Relaxed surfaces of PbO2 (Pbcn)

Miller indices refer to the conventional cell with roughly a = 4.9 Å, b = 6.0 Å, c = 5.5 Å. A slab's termination, or an adsorbate's site, needn't be the most stable one. Unless it was free, the lattice is the bulk crystal's, which may come from another functional.

A (110) slab with N added as an adsorbate (NO16Pb8), relaxed in RPBE with the first 13 atoms held:
25
Lattice="5.6312 0 0 0 8.0263 0 0 0 22.3126" pbc="T T F"
Pb 4.759 1.822 5.882
O 0.235 7.748 5.899
O 3.235 0.245 6.54
O 5.401 4.466 6.529
Pb 4.393 6.346 6.714
O 0.661 1.992 7.51
O 2.376 5.879 7.478
Pb 1.502 8.012 7.824
Pb 1.406 3.996 8.054
O 3.227 2.992 8.585
O 5.22 7.005 8.585
O 2.405 0.291 9.906
O 0.411 4.304 9.906
Pb 4.213 7.201 10.468
Pb 4.128 3.27 10.568
O 5.004 1.205 10.727
O 3.137 5.375 10.868
Pb 1.232 0.961 11.87
O 2.415 2.884 11.901
Pb 1.235 4.811 11.939
O 0.231 6.815 11.897
O 5.259 3.524 12.458
O 2.832 7.411 13.913
O 2.107 5.361 14.24
N 2.68 6.408 14.606
